Relaxed surfaces of Ta3Mo3N4 (P4mm)

Miller indices refer to the conventional cell with roughly a = 3.0 Å, c = 12.7 Å. A slab's termination, or an adsorbate's site, needn't be the most stable one. Unless it was free, the lattice is the bulk crystal's, which may come from another functional.

A (001) slab with C added as an adsorbate (1 C, 12 Mo, 16 N and 12 Ta atoms), relaxed in RPBE with the first 20 atoms held:
41
Lattice="6.1142 0 0 0 6.1142 0 0 0 25.7124" pbc="T T F"
N 1.529 1.529 6.172
N 4.586 1.529 6.172
N 1.529 4.586 6.172
N 4.586 4.586 6.172
Ta 0 0 6.574
Ta 3.057 0 6.574
Ta 0 3.057 6.574
Ta 3.057 3.057 6.574
Mo 1.529 1.529 8.434
Mo 4.586 1.529 8.434
Mo 1.529 4.586 8.434
Mo 4.586 4.586 8.434
Ta 0 0 10.303
Ta 3.057 0 10.303
Ta 0 3.057 10.303
Ta 3.057 3.057 10.303
N 1.529 1.529 10.691
N 4.586 1.529 10.691
N 1.529 4.586 10.691
N 4.586 4.586 10.691
N 0 0 12.634
N 3.054 0 12.581
N 0.002 3.057 12.591
N 3.051 3.057 12.583
Ta 4.58 1.531 12.938
Ta 4.58 4.583 12.938
Ta 1.525 1.523 12.952
Ta 1.525 4.591 12.952
Mo 3.095 3.057 14.84
Mo 3.096 0 14.89
Mo 6.112 0 14.902
Mo 0 3.057 14.885
Mo 1.494 1.433 16.774
Mo 4.521 1.692 16.751
Mo 4.521 4.422 16.751
Mo 1.494 4.681 16.774
N 3.186 0 16.938
N 0.021 3.057 17.005
N 2.862 3.057 16.958
N 5.837 0 17.21
C 0.81 0 18.079

A (001) slab (12 Mo, 16 N and 12 Ta atoms), relaxed in RPBE with the first 20 atoms held:
40
Lattice="6.1142 0 0 0 6.1142 0 0 0 25.7124" pbc="T T F"
N 1.529 1.529 6.172
N 4.586 1.529 6.172
N 1.529 4.586 6.172
N 4.586 4.586 6.172
Ta 0 0 6.574
Ta 3.057 0 6.574
Ta 0 3.057 6.574
Ta 3.057 3.057 6.574
Mo 1.529 1.529 8.434
Mo 4.586 1.529 8.434
Mo 1.529 4.586 8.434
Mo 4.586 4.586 8.434
Ta 0 0 10.303
Ta 3.057 0 10.303
Ta 0 3.057 10.303
Ta 3.057 3.057 10.303
N 1.529 1.529 10.691
N 4.586 1.529 10.691
N 1.529 4.586 10.691
N 4.586 4.586 10.691
N 3.058 0 12.592
N 6.108 0 12.593
N 0.001 3.057 12.592
N 3.051 3.057 12.593
Ta 1.526 1.523 12.946
Ta 4.583 1.534 12.947
Ta 1.526 4.591 12.946
Ta 4.583 4.58 12.947
Mo 3.06 0 14.895
Mo 6.102 0 14.896
Mo 0.004 3.057 14.896
Mo 3.045 3.057 14.895
Mo 1.523 1.408 16.767
Mo 4.58 1.649 16.767
Mo 4.58 4.465 16.767
Mo 1.523 4.706 16.767
N 3.144 0 16.993
N 6.017 0 16.994
N 0.086 3.057 16.993
N 2.959 3.057 16.992

A (001) slab with O added as an adsorbate (12 Mo, 16 N, 1 O and 12 Ta atoms), relaxed in RPBE with the first 20 atoms held:
41
Lattice="6.1142 0 0 0 6.1142 0 0 0 25.7124" pbc="T T F"
N 0 0 6.194
N 3.057 0 6.194
N 0 3.057 6.194
N 3.057 3.057 6.194
Mo 1.529 1.529 6.449
Mo 4.586 1.529 6.449
Mo 1.529 4.586 6.449
Mo 4.586 4.586 6.449
Mo 0 0 8.316
Mo 3.057 0 8.316
Mo 0 3.057 8.316
Mo 3.057 3.057 8.316
Ta 1.529 1.529 10.269
Ta 4.586 1.529 10.269
Ta 1.529 4.586 10.269
Ta 4.586 4.586 10.269
N 0 0 10.611
N 3.057 0 10.611
N 0 3.057 10.611
N 3.057 3.057 10.611
N 1.524 1.524 12.524
N 4.59 1.524 12.524
N 1.524 4.59 12.524
N 4.59 4.59 12.524
Ta 0 0 12.921
Ta 3.057 0 12.891
Ta 0 3.057 12.891
Ta 3.057 3.057 12.891
Mo 1.547 1.547 14.773
Mo 4.567 1.547 14.773
Mo 1.547 4.567 14.773
Mo 4.567 4.567 14.773
Ta 3.057 0 16.6
Ta 0 3.057 16.6
Ta 3.057 3.057 16.703
N 1.533 1.533 17.004
N 4.581 1.533 17.004
N 1.533 4.581 17.004
N 4.581 4.581 17.004
Ta 0 0 17.391
O 0 0 19.138

A (001) slab with O added as an adsorbate (12 Mo, 16 N, 1 O and 12 Ta atoms), relaxed in RPBE with the first 20 atoms held:
41
Lattice="6.1142 0 0 0 6.1142 0 0 0 25.7124" pbc="T T F"
N 1.529 1.529 6.172
N 4.586 1.529 6.172
N 1.529 4.586 6.172
N 4.586 4.586 6.172
Ta 0 0 6.574
Ta 3.057 0 6.574
Ta 0 3.057 6.574
Ta 3.057 3.057 6.574
Mo 1.529 1.529 8.434
Mo 4.586 1.529 8.434
Mo 1.529 4.586 8.434
Mo 4.586 4.586 8.434
Ta 0 0 10.303
Ta 3.057 0 10.303
Ta 0 3.057 10.303
Ta 3.057 3.057 10.303
N 1.529 1.529 10.691
N 4.586 1.529 10.691
N 1.529 4.586 10.691
N 4.586 4.586 10.691
N 0 0 12.591
N 0.003 3.057 12.59
N 3.055 3.059 12.588
N 3.057 6.111 12.59
Ta 1.535 1.527 12.935
Ta 4.587 4.58 12.935
Ta 4.586 1.528 12.973
Ta 1.525 4.589 12.965
Mo 3.082 0.023 14.883
Mo 6.088 0.026 14.887
Mo 3.07 3.044 14.88
Mo 6.092 3.032 14.883
Mo 1.571 1.451 16.728
Mo 4.663 4.543 16.728
Mo 4.515 1.599 16.766
N 6.019 0.095 16.99
N 0.015 3 16.98
N 3.024 3.09 16.977
N 3.115 6.099 16.98
Mo 1.434 4.68 17.184
O 1.432 4.682 18.902

A (001) slab (12 Mo, 16 N and 12 Ta atoms), relaxed in RPBE with the first 20 atoms held:
40
Lattice="6.1142 0 0 0 6.1142 0 0 0 25.7124" pbc="T T F"
N 0 0 6.194
N 3.057 0 6.194
N 0 3.057 6.194
N 3.057 3.057 6.194
Mo 1.529 1.529 6.449
Mo 4.586 1.529 6.449
Mo 1.529 4.586 6.449
Mo 4.586 4.586 6.449
Mo 0 0 8.316
Mo 3.057 0 8.316
Mo 0 3.057 8.316
Mo 3.057 3.057 8.316
Ta 1.529 1.529 10.269
Ta 4.586 1.529 10.269
Ta 1.529 4.586 10.269
Ta 4.586 4.586 10.269
N 0 0 10.611
N 3.057 0 10.611
N 0 3.057 10.611
N 3.057 3.057 10.611
N 1.529 1.529 12.518
N 4.585 1.529 12.518
N 1.529 4.585 12.518
N 4.585 4.585 12.518
Ta 0 0 12.901
Ta 3.057 0 12.905
Ta 0 3.057 12.905
Ta 3.057 3.057 12.902
Mo 1.529 1.529 14.775
Mo 4.585 1.529 14.775
Mo 1.529 4.585 14.775
Mo 4.585 4.585 14.775
Ta 0 0 16.639
Ta 3.057 0 16.634
Ta 0 3.057 16.634
Ta 3.057 3.057 16.635
N 1.528 1.528 17.039
N 4.586 1.528 17.039
N 1.528 4.586 17.039
N 4.586 4.586 17.039

A (001) slab with H added as an adsorbate (1 H, 12 Mo, 16 N and 12 Ta atoms), relaxed in RPBE with the first 20 atoms held:
41
Lattice="6.1142 0 0 0 6.1142 0 0 0 25.7124" pbc="T T F"
N 1.529 1.529 6.172
N 4.586 1.529 6.172
N 1.529 4.586 6.172
N 4.586 4.586 6.172
Ta 0 0 6.574
Ta 3.057 0 6.574
Ta 0 3.057 6.574
Ta 3.057 3.057 6.574
Mo 1.529 1.529 8.434
Mo 4.586 1.529 8.434
Mo 1.529 4.586 8.434
Mo 4.586 4.586 8.434
Ta 0 0 10.303
Ta 3.057 0 10.303
Ta 0 3.057 10.303
Ta 3.057 3.057 10.303
N 1.529 1.529 10.691
N 4.586 1.529 10.691
N 1.529 4.586 10.691
N 4.586 4.586 10.691
N 3.06 0 12.584
N 6.111 0 12.584
N 0.004 3.057 12.59
N 3.053 3.057 12.59
Ta 1.529 1.522 12.944
Ta 4.586 4.577 12.943
Ta 4.586 1.533 12.955
Ta 1.529 4.592 12.954
Mo 3.066 0.005 14.893
Mo 6.105 0.005 14.893
Mo 0.004 3.063 14.897
Mo 3.053 3.063 14.897
Mo 1.529 1.399 16.745
Mo 4.586 4.478 16.744
Mo 4.586 1.654 16.767
Mo 1.529 4.688 16.794
N 3.168 0.039 16.965
N 6.004 0.039 16.965
N 0.072 3.05 16.993
N 2.985 3.05 16.993
H 1.529 4.758 18.522

A (001) slab with H added as an adsorbate (1 H, 12 Mo, 16 N and 12 Ta atoms), relaxed in RPBE with the first 20 atoms held:
41
Lattice="6.1142 0 0 0 6.1142 0 0 0 25.7124" pbc="T T F"
N 0 0 6.194
N 3.057 0 6.194
N 0 3.057 6.194
N 3.057 3.057 6.194
Mo 1.529 1.529 6.449
Mo 4.586 1.529 6.449
Mo 1.529 4.586 6.449
Mo 4.586 4.586 6.449
Mo 0 0 8.316
Mo 3.057 0 8.316
Mo 0 3.057 8.316
Mo 3.057 3.057 8.316
Ta 1.529 1.529 10.269
Ta 4.586 1.529 10.269
Ta 1.529 4.586 10.269
Ta 4.586 4.586 10.269
N 0 0 10.611
N 3.057 0 10.611
N 0 3.057 10.611
N 3.057 3.057 10.611
N 1.529 1.529 12.519
N 4.586 1.529 12.519
N 1.529 4.586 12.519
N 4.586 4.586 12.519
Ta 0 0 12.901
Ta 3.057 0 12.901
Ta 0 3.057 12.901
Ta 3.057 3.057 12.906
Mo 1.528 1.528 14.775
Mo 4.586 1.528 14.775
Mo 1.528 4.586 14.775
Mo 4.586 4.586 14.775
Ta 3.057 0 16.642
Ta 0 3.057 16.642
Ta 3.057 3.057 16.676
Ta 0 0 16.83
N 1.546 1.546 17.014
N 4.568 1.546 17.014
N 1.546 4.568 17.014
N 4.568 4.568 17.014
H 0 0 18.639
